Relaxed crystal structures

MgBeSn2P4 (I-4), relaxed in r2SCANh:
{"group": "I-4", "cell": {"a": 5.602, "c": 11.305}, "sites": [["Mg", "2a", 0, 0, 0], ["Be", "2c", 0, 0.5, 0.25], ["Sn", "2b", 0, 0, 0.5], ["Sn", "2d", 0, 0.5, 0.75], ["P", "8g", 0.2259, 0.2735, 0.1346]]}

Mg7Be8Sn16GeP32 (P-4), relaxed in r2SCANh:
{"group": "P-4", "cell": {"a": 11.199, "c": 11.346}, "sites": [["Ge", "1a", 0, 0, 0], ["Mg", "1c", 0.5, 0.5, 0], ["Mg", "2g", 0, 0.5, 0.0001], ["Mg", "4h", 0.2504, 0.2506, 0.4991], ["Sn", "1b", 0, 0, 0.5], ["Sn", "1d", 0.5, 0.5, 0.5], ["Sn", "2g", 0, 0.5, 0.4982], ["Sn", "4h", 0.2493, 0.2495, -0.0008], ["Be", "4h", -0.0025, 0.2495, 0.25], ["Be", "4h", 0.5001, 0.2502, 0.2499], ["Sn", "4h", 0.0005, 0.2515, 0.7478], ["Sn", "4h", 0.5008, 0.2497, 0.7501], ["P", "4h", 0.1132, 0.1366, 0.1373], ["P", "4h", 0.6127, 0.1366, 0.1346], ["P", "4h", 0.1127, 0.637, 0.1345], ["P", "4h", 0.6135, 0.6378, 0.1339], ["P", "4h", 0.3631, 0.3867, 0.6348], ["P", "4h", 0.8625, 0.3883, 0.6338], ["P", "4h", 0.3609, 0.8876, 0.6363], ["P", "4h", 0.8627, 0.8863, 0.6336]]}

Mg8TiBe8Sn15P32 (P-4), relaxed in r2SCANh:
{"group": "P-4", "cell": {"a": 11.201, "c": 11.264}, "sites": [["Ti", "1a", 0, 0, 0], ["Sn", "1c", 0.5, 0.5, 0], ["Sn", "2g", 0, 0.5, -0.0002], ["Sn", "4h", 0.2495, 0.2495, 0.4999], ["Be", "1b", 0, 0, 0.5], ["Be", "1d", 0.5, 0.5, 0.5], ["Be", "2g", 0, 0.5, 0.4992], ["Be", "4h", 0.2497, 0.2515, -0.0001], ["Mg", "4h", 0.0022, 0.2464, 0.2454], ["Mg", "4h", 0.4991, 0.2506, 0.2508], ["Sn", "4h", 0.001, 0.2489, 0.7512], ["Sn", "4h", 0.4997, 0.2492, 0.7499], ["P", "4h", 0.1345, 0.1283, 0.1065], ["P", "4h", 0.6356, 0.138, 0.1159], ["P", "4h", 0.1366, 0.6377, 0.1151], ["P", "4h", 0.6372, 0.6365, 0.1157], ["P", "4h", 0.3869, 0.3866, 0.615], ["P", "4h", 0.8873, 0.3863, 0.6158], ["P", "4h", 0.3851, 0.8881, 0.6169], ["P", "4h", 0.8863, 0.8881, 0.616]]}

Mg8Be8Sn16BiP31 (P1), relaxed in r2SCANh:
{"group": "P1", "cell": {"a": 11.241, "b": 11.259, "c": 11.363, "alpha": 90, "beta": 90.13, "gamma": 90.15}, "sites": [["Bi", "1a", 0.094, 0.1345, 0.1318], ["Mg", "1a", 0.9838, 0.98, 0.9798], ["Mg", "1a", 0.4991, 0, -0.0004], ["Mg", "1a", 0.0008, 0.4993, 0], ["Mg", "1a", 0.4994, 0.4998, -0.0014], ["Mg", "1a", 0.2503, 0.2487, 0.4989], ["Mg", "1a", 0.7477, 0.2518, 0.5024], ["Mg", "1a", 0.2512, 0.7491, 0.5012], ["Mg", "1a", 0.7499, 0.7507, 0.5008], ["Be", "1a", 0.9826, 0.2662, 0.267], ["Be", "1a", 0.4996, 0.2497, 0.2504], ["Be", "1a", -0.0002, 0.749, 0.2509], ["Be", "1a", 0.5002, 0.7479, 0.2501], ["Be", "1a", 0.2518, 0.0009, 0.7483], ["Be", "1a", 0.7487, 0.0004, 0.7493], ["Be", "1a", 0.2501, 0.5015, 0.7471], ["Be", "1a", 0.7502, 0.5004, 0.7505], ["Sn", "1a", 0.0005, -0.001, 0.5008], ["Sn", "1a", 0.5021, 0, 0.5003], ["Sn", "1a", -0.0008, 0.5033, 0.5014], ["Sn", "1a", 0.4995, 0.5002, 0.5], ["Sn", "1a", 0.2567, 0.256, 0.9911], ["Sn", "1a", 0.7487, 0.2508, 0.0011], ["Sn", "1a", 0.2509, 0.7487, 0.0004], ["Sn", "1a", 0.747, 0.7472, 0.0006], ["Sn", "1a", 0.0012, 0.2519, 0.7489], ["Sn", "1a", 0.5023, 0.2501, 0.7473], ["Sn", "1a", 0.0007, 0.7479, 0.7487], ["Sn", "1a", 0.5002, 0.7503, 0.7499], ["Sn", "1a", 0.2564, 0.9907, 0.255], ["Sn", "1a", 0.7485, -0.0005, 0.2496], ["Sn", "1a", 0.2494, 0.4993, 0.2493], ["Sn", "1a", 0.7456, 0.5031, 0.2508], ["P", "1a", 0.6123, 0.1367, 0.1346], ["P", "1a", 0.113, 0.6366, 0.1346], ["P", "1a", 0.6095, 0.6362, 0.1343], ["P", "1a", 0.3888, 0.3649, 0.1346], ["P", "1a", 0.8823, 0.3683, 0.1369], ["P", "1a", 0.3906, 0.8593, 0.1345], ["P", "1a", 0.8837, 0.8599, 0.1351], ["P", "1a", 0.1382, 0.3915, 0.8614], ["P", "1a", 0.6368, 0.3872, 0.8654], ["P", "1a", 0.14, 0.8833, 0.8617], ["P", "1a", 0.6368, 0.8866, 0.8662], ["P", "1a", 0.3668, 0.1146, 0.8618], ["P", "1a", 0.8594, 0.1174, 0.8615], ["P", "1a", 0.3632, 0.6132, 0.8644], ["P", "1a", 0.8633, 0.6129, 0.8663], ["P", "1a", 0.3635, 0.3863, 0.6334], ["P", "1a", 0.8633, 0.3883, 0.6347], ["P", "1a", 0.3646, 0.8871, 0.6339], ["P", "1a", 0.8637, 0.8867, 0.6359], ["P", "1a", 0.1369, 0.1137, 0.6345], ["P", "1a", 0.6382, 0.1126, 0.6342], ["P", "1a", 0.1372, 0.6142, 0.634], ["P", "1a", 0.6366, 0.6135, 0.6348], ["P", "1a", 0.3885, 0.1347, 0.3667], ["P", "1a", 0.8812, 0.1354, 0.3708], ["P", "1a", 0.3861, 0.6361, 0.3656], ["P", "1a", 0.8853, 0.6378, 0.3658], ["P", "1a", 0.1115, 0.3663, 0.3695], ["P", "1a", 0.6123, 0.3637, 0.3661], ["P", "1a", 0.1127, 0.8591, 0.3691], ["P", "1a", 0.6132, 0.8625, 0.3655]]}

Mg8Be8PbSn15P32 (P-4), relaxed in r2SCANh:
{"group": "P-4", "cell": {"a": 11.214, "c": 11.322}, "sites": [["Pb", "1a", 0, 0, 0], ["Sn", "1c", 0.5, 0.5, 0], ["Sn", "2g", 0, 0.5, 0.0002], ["Sn", "4h", 0.2501, 0.2501, 0.5003], ["Be", "1b", 0, 0, 0.5], ["Be", "1d", 0.5, 0.5, 0.5], ["Be", "2g", 0, 0.5, 0.4994], ["Be", "4h", 0.2515, 0.2509, -0.0001], ["Mg", "4h", -0.0006, 0.2506, 0.251], ["Mg", "4h", 0.5003, 0.2498, 0.25], ["Sn", "4h", -0.0008, 0.2513, 0.7493], ["Sn", "4h", 0.5002, 0.2501, 0.7499], ["P", "4h", 0.1408, 0.1417, 0.1189], ["P", "4h", 0.637, 0.1367, 0.1153], ["P", "4h", 0.1369, 0.6368, 0.1156], ["P", "4h", 0.6362, 0.6367, 0.1156], ["P", "4h", 0.3869, 0.387, 0.6156], ["P", "4h", 0.8866, 0.3879, 0.6144], ["P", "4h", 0.3869, 0.8868, 0.6152], ["P", "4h", 0.8874, 0.8866, 0.6156]]}

Mg6Be6PbSn11P24 (C2), relaxed in r2SCANh:
{"group": "C2", "cell": {"a": 17.754, "b": 11.309, "c": 11.225, "beta": 108.44}, "sites": [["Pb", "2a", 0, 0.0001, 0], ["Sn", "2b", 0, -0.0003, 0.5], ["Sn", "4c", 0.3332, 0.0003, 0.1666], ["Sn", "4c", 0.3339, -0.0004, 0.667], ["Be", "2a", 0, 0.5, 0], ["Be", "2b", 0, 0.5004, 0.5], ["Be", "4c", 0.3331, 0.4997, 0.1682], ["Be", "4c", 0.3323, 0.5001, 0.6652], ["Mg", "4c", 0.1673, 0.2514, 0.0839], ["Mg", "4c", 0.1664, 0.2497, 0.5829], ["Mg", "4c", 0.4997, 0.2488, 0.2503], ["Sn", "4c", 0.1675, 0.7492, 0.0846], ["Sn", "4c", 0.1667, 0.75, 0.5832], ["Sn", "4c", 0.4995, 0.7507, 0.2509], ["P", "4c", 0.0944, 0.119, 0.9064], ["P", "4c", 0.091, 0.1152, 0.4085], ["P", "4c", 0.4243, 0.1155, 0.0747], ["P", "4c", 0.4246, 0.1151, 0.5752], ["P", "4c", 0.7581, 0.1144, 0.2434], ["P", "4c", 0.758, 0.1158, 0.7421], ["P", "4c", 0.9061, 0.8811, 0.8115], ["P", "4c", 0.9089, 0.8841, 0.3177], ["P", "4c", 0.2416, 0.8852, 0.9843], ["P", "4c", 0.2427, 0.8843, 0.4849], ["P", "4c", 0.5749, 0.8843, 0.1507], ["P", "4c", 0.5756, 0.8855, 0.6502]]}

Mg7Be8PbSn16P32 (P-4), relaxed in r2SCANh:
{"group": "P-4", "cell": {"a": 11.25, "c": 11.357}, "sites": [["Pb", "1a", 0, 0, 0], ["Mg", "1c", 0.5, 0.5, 0], ["Mg", "2g", 0, 0.5, 0.0005], ["Mg", "4h", 0.25, 0.2495, 0.499], ["Sn", "1b", 0, 0, 0.5], ["Sn", "1d", 0.5, 0.5, 0.5], ["Sn", "2g", 0, 0.5, 0.4996], ["Sn", "4h", 0.2539, 0.2531, 0.0005], ["Be", "4h", -0.0015, 0.2532, 0.2532], ["Be", "4h", 0.501, 0.2503, 0.2506], ["Sn", "4h", 0, 0.2533, 0.7471], ["Sn", "4h", 0.5008, 0.2502, 0.7495], ["P", "4h", 0.1256, 0.1501, 0.1481], ["P", "4h", 0.613, 0.137, 0.134], ["P", "4h", 0.114, 0.6363, 0.1346], ["P", "4h", 0.6101, 0.6348, 0.1355], ["P", "4h", 0.3633, 0.386, 0.6337], ["P", "4h", 0.8631, 0.3887, 0.6334], ["P", "4h", 0.3634, 0.8873, 0.6338], ["P", "4h", 0.8637, 0.8861, 0.6343]]}

Mg8Be8PbSn15P32 (I-4), relaxed in r2SCANh:
{"group": "I-4", "cell": {"a": 11.215, "c": 22.645}, "sites": [["Pb", "2a", 0, 0, 0], ["Sn", "2b", 0, 0, 0.5], ["Sn", "4f", 0, 0.5, 0.0001], ["Sn", "8g", 0.2504, 0.25, 0.2501], ["Be", "4e", 0, 0, 0.2499], ["Be", "2c", 0, 0.5, 0.25], ["Be", "2d", 0, 0.5, 0.75], ["Be", "8g", 0.2515, 0.2509, 0], ["Mg", "8g", -0.0004, 0.2509, 0.1256], ["Mg", "8g", 0.5005, 0.25, 0.1249], ["Sn", "8g", -0.0009, 0.2513, 0.8747], ["Sn", "8g", 0.5001, 0.2501, 0.8749], ["P", "8g", 0.1408, 0.1418, 0.0594], ["P", "8g", 0.637, 0.1367, 0.0576], ["P", "8g", 0.1369, 0.6368, 0.0579], ["P", "8g", 0.6362, 0.6366, 0.0578], ["P", "8g", 0.3874, 0.3867, 0.3079], ["P", "8g", 0.8872, 0.3866, 0.3074], ["P", "8g", 0.3863, 0.888, 0.3074], ["P", "8g", 0.8868, 0.887, 0.3076]]}

Mg8Be8PbSn15P32 (P1), relaxed in r2SCANh:
{"group": "P1", "cell": {"a": 11.235, "b": 11.246, "c": 13.805, "alpha": 65.95, "beta": 65.98, "gamma": 90.01}, "sites": [["Pb", "1a", 0.8818, 0.1235, 0.2456], ["Mg", "1a", -0.0023, -0.0038, -0.0054], ["Mg", "1a", 0.3758, 0.125, 0.2496], ["Mg", "1a", 0.3749, 0.6253, 0.2503], ["Mg", "1a", 0.8719, 0.629, 0.2476], ["Mg", "1a", 0.3704, 0.1206, 0.7526], ["Mg", "1a", 0.8751, 0.1269, 0.7541], ["Mg", "1a", 0.3753, 0.625, 0.7501], ["Mg", "1a", 0.8759, 0.6243, 0.7497], ["Be", "1a", 0.2501, 0.2534, 0.0021], ["Be", "1a", 0.7502, 0.248, -0.0053], ["Be", "1a", 0.253, 0.7521, -0.0041], ["Be", "1a", 0.7474, 0.7471, 0.0032], ["Be", "1a", 0.248, 0.2493, 0.5027], ["Be", "1a", 0.7452, 0.2505, 0.5014], ["Be", "1a", 0.2503, 0.7491, 0.5003], ["Be", "1a", 0.754, 0.7491, 0.4996], ["Sn", "1a", 0.5005, 0.0009, -0.0016], ["Sn", "1a", 0.0055, 0.506, -0.0034], ["Sn", "1a", 0.5009, 0.5, -0.0015], ["Sn", "1a", 0.003, -0.0056, 0.5048], ["Sn", "1a", 0.495, 0.0007, 0.5029], ["Sn", "1a", -0.0011, 0.5004, 0.5012], ["Sn", "1a", 0.497, 0.4991, 0.5022], ["Sn", "1a", 0.1302, 0.3803, 0.2462], ["Sn", "1a", 0.6205, 0.377, 0.2546], ["Sn", "1a", 0.127, 0.8747, 0.2513], ["Sn", "1a", 0.627, 0.8702, 0.2412], ["Sn", "1a", 0.1172, 0.3718, 0.7537], ["Sn", "1a", 0.6249, 0.3743, 0.7501], ["Sn", "1a", 0.1288, 0.8744, 0.7543], ["Sn", "1a", 0.624, 0.8753, 0.7509], ["P", "1a", 0.0884, 0.0757, 0.1077], ["P", "1a", 0.5782, 0.0791, 0.115], ["P", "1a", 0.0791, 0.5817, 0.116], ["P", "1a", 0.5777, 0.5772, 0.115], ["P", "1a", 0.0784, 0.0774, 0.619], ["P", "1a", 0.5788, 0.0794, 0.6151], ["P", "1a", 0.08, 0.5801, 0.6149], ["P", "1a", 0.5801, 0.5801, 0.6148], ["P", "1a", 0.3072, 0.306, 0.1154], ["P", "1a", 0.8027, 0.3124, 0.1129], ["P", "1a", 0.3062, 0.8063, 0.1147], ["P", "1a", 0.8053, 0.8028, 0.1121], ["P", "1a", 0.3025, 0.3051, 0.6183], ["P", "1a", 0.8055, 0.3042, 0.615], ["P", "1a", 0.3049, 0.804, 0.6153], ["P", "1a", 0.805, 0.8058, 0.6157], ["P", "1a", 0.1932, 0.4203, 0.3861], ["P", "1a", 0.6942, 0.4217, 0.3865], ["P", "1a", 0.1971, 0.9204, 0.3853], ["P", "1a", 0.688, 0.916, 0.3846], ["P", "1a", 0.1944, 0.4211, 0.8842], ["P", "1a", 0.6944, 0.4212, 0.8845], ["P", "1a", 0.1964, 0.9179, 0.8869], ["P", "1a", 0.695, 0.9206, 0.8844], ["P", "1a", 0.4186, 0.1947, 0.3853], ["P", "1a", 0.9245, 0.1961, 0.3882], ["P", "1a", 0.42, 0.6946, 0.3857], ["P", "1a", 0.9219, 0.6951, 0.3831], ["P", "1a", 0.419, 0.195, 0.8846], ["P", "1a", 0.9184, 0.1941, 0.8879], ["P", "1a", 0.4218, 0.6932, 0.8846], ["P", "1a", 0.9207, 0.6949, 0.8838]]}
